Relaxed structures from a DFT study of the reaction Y* + Ga(CH3)3(g) → [1 Ga in Y's place]* + Y(CH3)3(g) at a top Y atom (originally bonded to 5 O) on bare bixbyite Y2O3(111)

They can include metastable forms and reference structures, such as a clean host or a free molecule. Learned potentials proposed many of the starting structures, and made any amorphous part.

A slab (GaO72Y47), relaxed in r2SCAN+rVV10 with the first 40 atoms held:
120
Lattice="14.9658 0 0 -7.4829 12.9608 0 0 0 27.5" pbc="T T F"
O -0.028 6.558 6
O -1.793 9.699 6
O 1.81 9.658 6
O 3.585 6.307 6.317
O -3.818 6.697 6.316
O 0.222 12.912 6.317
O 9.199 3.11 6.449
O 7.665 6.412 6.45
O 10.955 0.029 6.457
O 5.573 3.434 6.451
O 2.027 3.454 6.459
O 9.457 9.473 6.458
Y -0.003 8.639 6.75
Y 7.278 2.026 6.811
Y 9.565 5.29 6.811
Y 5.596 5.64 6.811
Y -1.866 5.791 6.893
Y 3.394 8.45 6.894
Y -1.538 11.675 6.894
Y 11.103 2.109 7.04
Y 3.754 2.286 7.041
Y 1.62 5.534 7.039
Y 7.582 8.562 7.041
Y -3.504 8.785 7.039
Y 1.873 11.597 7.039
Y 0.318 2.337 7.259
Y -5.621 11.512 7.259
Y 5.294 12.068 7.259
O 1.976 0.774 7.368
O 13.301 1.325 7.368
O 7.161 10.857 7.368
O 5.379 0.816 7.641
O 11.563 4.25 7.64
O 5.496 7.889 7.642
O -0.355 4.382 7.806
O 3.86 10.463 7.805
O -3.515 11.071 7.805
O -1.696 7.598 8.076
O 1.743 7.694 8.076
O -0.058 10.624 8.076
O 7.545 2.296 8.973
O 5.679 5.275 8.982
O 9.209 5.394 8.989
O 11 1.901 9.211
O 3.616 2.49 9.21
O 7.827 8.569 9.215
O 2.03 12.124 9.319
O 0.288 2.113 9.439
O 2.008 5.135 9.358
O -4.05 8.654 9.37
O -5.803 11.65 9.44
O 5.509 12.163 9.441
Y 2.132 0.878 9.835
Y 5.571 1.34 9.799
Y 13.131 1.415 9.827
Y 11.01 4.149 9.816
Y 5.85 7.459 9.808
Y 7.171 10.667 9.835
Y 0.004 4.325 10.013
Y 7.479 4.308 10.026
Y -3.742 10.804 10.02
Y 3.739 10.808 10.019
Y 9.114 1.162 10.211
Y 3.945 4.48 10.223
Y 1.828 7.236 10.2
Y 9.386 7.291 10.235
Y -2.137 7.768 10.206
Y 0.313 10.941 10.201
O -0.29 6.531 10.601
O 1.978 9.449 10.602
O -1.683 9.957 10.6
O -2.002 3.522 10.662
O 5.449 9.465 10.669
O -3.452 12.948 10.673
O 7.116 0.07 10.796
O 11.343 6.144 10.815
O 3.964 6.743 10.824
O 5.743 3.238 11.044
O 9.274 3.337 11.078
O 7.403 6.362 11.058
O 13.178 0.975 11.965
O 1.697 1.064 11.968
O 7.531 10.983 11.964
O 9.487 0.427 12.221
O 0.333 4.253 12.231
O -3.971 10.537 12.24
O 3.668 11.106 12.235
O 3.413 4.386 12.399
O 9.595 7.783 12.434
O 1.663 7.315 12.676
O -1.987 7.862 12.661
O 0.319 10.742 12.671
Y -0.319 6.312 12.78
Y 2.194 9.545 12.78
Y -1.851 10.108 12.781
Y -1.677 3.132 12.945
Y 7.459 0.12 12.951
Ga 9.35 3.192 12.998
Y 11.207 6.296 12.977
Y 3.855 6.535 12.996
Y 5.6 10.018 13.001
Y -3.971 12.829 12.986
Y 11.492 0.213 13.091
Y 9.017 9.929 13.144
Y 1.862 2.859 13.15
Y 5.467 3.369 13.193
Y 7.681 6.588 13.21
Y 14.937 0.015 13.281
O 7.622 2.408 13.372
O 11.061 2.491 13.378
O 9.362 5.053 13.419
O -1.938 12.181 13.534
O -2.019 5.186 13.602
O 5.765 5.524 13.585
O 4.012 8.607 13.589
O 3.873 1.965 13.699
O 7.261 8.671 13.701
O -0.027 2.106 14.008
O -5.703 11.916 14.025
O 5.633 11.982 14.023

A slab (GaO72Y47), relaxed in r2SCAN+rVV10 with the first 40 atoms held:
120
Lattice="14.9658 0 0 -7.4829 12.9608 0 0 0 27.5" pbc="T T F"
O -0.028 6.558 6
O -1.793 9.699 6
O 1.81 9.658 6
O 3.585 6.307 6.317
O -3.818 6.697 6.316
O 0.222 12.912 6.317
O 9.199 3.11 6.449
O 7.665 6.412 6.45
O 10.955 0.029 6.457
O 5.573 3.434 6.451
O 2.027 3.454 6.459
O 9.457 9.473 6.458
Y -0.003 8.639 6.75
Y 7.278 2.026 6.811
Y 9.565 5.29 6.811
Y 5.596 5.64 6.811
Y -1.866 5.791 6.893
Y 3.394 8.45 6.894
Y -1.538 11.675 6.894
Y 11.103 2.109 7.04
Y 3.754 2.286 7.041
Y 1.62 5.534 7.039
Y 7.582 8.562 7.041
Y -3.504 8.785 7.039
Y 1.873 11.597 7.039
Y 0.318 2.337 7.259
Y -5.621 11.512 7.259
Y 5.294 12.068 7.259
O 1.976 0.774 7.368
O 13.301 1.325 7.368
O 7.161 10.857 7.368
O 5.379 0.816 7.641
O 11.563 4.25 7.64
O 5.496 7.889 7.642
O -0.355 4.382 7.806
O 3.86 10.463 7.805
O -3.515 11.071 7.805
O -1.696 7.598 8.076
O 1.743 7.694 8.076
O -0.058 10.624 8.076
O 7.562 2.262 8.967
O 5.665 5.272 8.977
O 9.196 5.38 8.985
O 10.986 1.895 9.209
O 3.642 2.475 9.226
O 7.822 8.56 9.213
O 0.288 2.1 9.45
O 1.996 5.157 9.378
O -4.075 8.632 9.354
O -5.807 11.661 9.435
O 2.024 12.166 9.358
O 5.523 12.15 9.422
Y 2.139 0.879 9.843
Y 11.008 4.139 9.809
Y 5.837 7.46 9.804
Y 7.173 10.666 9.824
Y 5.583 1.316 9.85
Y 13.129 1.376 9.884
Y 0.006 4.33 10.01
Y 7.454 4.335 10.016
Y -3.766 10.78 10.008
Y 3.74 10.782 9.986
Y 9.065 1.226 10.126
Y 3.92 4.498 10.235
Y 9.373 7.284 10.235
Y -2.156 7.743 10.196
Y 0.275 10.929 10.23
Y 1.811 7.308 10.263
O -0.303 6.53 10.611
O -1.746 9.923 10.557
O -2.013 3.502 10.657
O 1.985 9.528 10.678
O 5.461 9.454 10.651
O -3.413 12.926 10.686
O 11.316 6.123 10.808
O 3.946 6.764 10.826
O 7.298 0.121 10.964
O 5.748 3.237 11.033
O 9.232 3.31 11.05
O 7.39 6.344 11.052
O 13.171 0.937 12.021
O 1.713 1.047 11.976
O 7.543 10.975 11.955
O 3.798 11.261 12.101
O 0.305 4.215 12.229
O -4.02 10.529 12.217
O 3.411 4.392 12.405
O 9.575 7.761 12.441
O 0.127 10.627 12.502
O 1.628 7.272 12.7
O -2.042 7.802 12.66
Y -0.332 6.288 12.789
Y -1.93 10.029 12.766
Y -1.678 3.069 12.914
Y 2.2 9.968 12.932
Ga 9.273 3.183 12.99
Y 11.189 6.267 12.97
Y 3.778 6.622 12.999
Y 5.623 10.008 12.958
Y -3.965 12.804 13.016
O 10.893 2.28 13.204
Y 1.862 2.852 13.151
Y 5.447 3.372 13.178
Y 7.647 6.576 13.21
Y 9.007 9.919 13.152
Y 0.002 12.872 13.227
Y 14.934 0.007 13.277
O 7.643 2.276 13.328
Y 11.445 0.05 13.382
O 9.324 5.014 13.421
O 3.944 8.728 13.532
O -2.071 5.112 13.588
O 5.733 5.535 13.579
O 3.882 1.952 13.69
O 7.236 8.654 13.682
O -1.968 12.076 13.654
O 1.962 12.164 13.83
O -0.022 2.091 14.015
O -5.699 11.9 14.032
O 5.681 11.915 14.097
